Relaxed crystal structures

La3BiO4Se3 (Amm2), relaxed in r2SCAN:
{"group": "Amm2", "cell": {"a": 8.495, "b": 4.069, "c": 13.265}, "sites": [["La", "2a", 0, 0, 0], ["La", "4c", 0.2378, 0, 0.3121], ["Bi", "2b", 0.5, 0, 0.9776], ["O", "2a", 0, 0, 0.4127], ["O", "2b", 0.5, 0, 0.3862], ["O", "4c", 0.2494, 0, 0.9084], ["Se", "2a", 0, 0, 0.6892], ["Se", "4c", 0.3534, 0, 0.6407]]}

LaBiO2Se (I41/amd), relaxed in r2SCAN:
{"group": "I4_1/amd", "origin": 1, "cell": {"a": 5.592, "c": 25.207}, "sites": [["Bi", "8e", 0, 0, 0.077], ["La", "8e", 0, 0, 0.5736], ["Se", "8e", 0, 0, 0.2523], ["O", "16f", 0.2416, 0.25, 0.125]]}

NaLaTi2O6 (Pmn21), relaxed in r2SCAN:
{"group": "Pmn2_1", "cell": {"a": 7.713, "b": 5.481, "c": 5.455}, "sites": [["La", "2a", 0, 0.7741, 0.995], ["Na", "2a", 0, 0.2665, 0.5013], ["Ti", "4b", 0.7481, 0.7456, 0.4939], ["O", "2a", 0, 0.242, 0.0634], ["O", "2a", 0, 0.7415, 0.4452], ["O", "4b", 0.7807, 0.0263, 0.732], ["O", "4b", 0.7199, 0.4711, 0.2847]]}

NaLaTi2O6 (Cmcm), relaxed in r2SCAN:
{"group": "Cmcm", "cell": {"a": 7.685, "b": 7.766, "c": 7.746}, "sites": [["Na", "4c", 0, 0.0029, 0.25], ["La", "4c", 0, 0.5039, 0.25], ["Ti", "8d", 0.25, 0.25, 0], ["O", "8e", 0.2808, 0, 0], ["O", "8f", 0, 0.2382, 0.5425], ["O", "8g", 0.2092, 0.2467, 0.25]]}

SrCaTi2O6 (Cmcm), relaxed in r2SCAN:
{"group": "Cmcm", "cell": {"a": 7.717, "b": 7.737, "c": 7.741}, "sites": [["Sr", "4c", 0, 0.0093, 0.25], ["Ca", "4c", 0, 0.5115, 0.25], ["Ti", "8d", 0.25, 0.25, 0], ["O", "8e", 0.223, 0, 0], ["O", "8f", 0, 0.2814, 0.039], ["O", "8g", 0.2105, 0.7424, 0.25]]}

BaLaBiZnO6 (Pc), relaxed in r2SCAN:
{"group": "Pc", "cell": {"a": 5.825, "b": 5.896, "c": 10.048, "beta": 125.3}, "sites": [["Ba", "2a", 0, 0.2366, 0], ["La", "2a", 0.4829, 0.2994, 0.498], ["Zn", "2a", 0.2457, 0.2417, 0.7496], ["Bi", "2a", 0.7492, 0.2415, 0.2513], ["O", "2a", 0.0211, 0.4904, 0.787], ["O", "2a", 0.0924, 0.0422, 0.3001], ["O", "2a", 0.4538, 0.4825, 0.2199], ["O", "2a", 0.5003, 0.0476, 0.7029], ["O", "2a", 0.548, 0.2818, -0.0009], ["O", "2a", 0.901, 0.2373, 0.5015]]}

NaLaTi2O6 (Pmc21), relaxed in r2SCAN:
{"group": "Pmc2_1", "cell": {"a": 7.776, "b": 5.463, "c": 5.464}, "sites": [["Na", "2a", 0, 0.2463, 0], ["La", "2b", 0.5, 0.2497, 0.0087], ["Ti", "4c", 0.2364, 0.2484, 0.5021], ["O", "2a", 0, 0.3112, 0.4945], ["O", "2b", 0.5, 0.195, 0.4834], ["O", "4c", 0.232, 0.0195, 0.2178], ["O", "4c", 0.2896, 0.4847, 0.7525]]}

NaLaTi2O6 (Cmmm), relaxed in r2SCAN:
{"group": "Cmmm", "cell": {"a": 7.682, "b": 7.763, "c": 7.767}, "sites": [["La", "4i", 0, 0.2526, 0], ["Na", "4j", 0, 0.2523, 0.5], ["Ti", "8o", 0.2503, 0, 0.2632], ["O", "4g", 0.2913, 0, 0], ["O", "4h", 0.2064, 0, 0.5], ["O", "4k", 0, 0, 0.2005], ["O", "4l", 0, 0.5, 0.2819], ["O", "8m", 0.25, 0.25, 0.2356]]}

NaLaTi2O6 (C2/m), relaxed in r2SCAN:
{"group": "C2/m", "cell": {"a": 7.758, "b": 7.676, "c": 7.778, "beta": 89.85}, "sites": [["La", "4i", 0.2524, 0, 0.0012], ["Na", "4i", 0.2499, 0, 0.5053], ["Ti", "8j", 0.0001, 0.2507, 0.2632], ["O", "4g", 0, 0.2897, 0], ["O", "4h", 0, 0.208, 0.5], ["O", "4i", 0.0078, 0, 0.2021], ["O", "4i", 0.4786, 0, 0.2799], ["O", "8j", 0.2468, 0.2651, 0.2363]]}
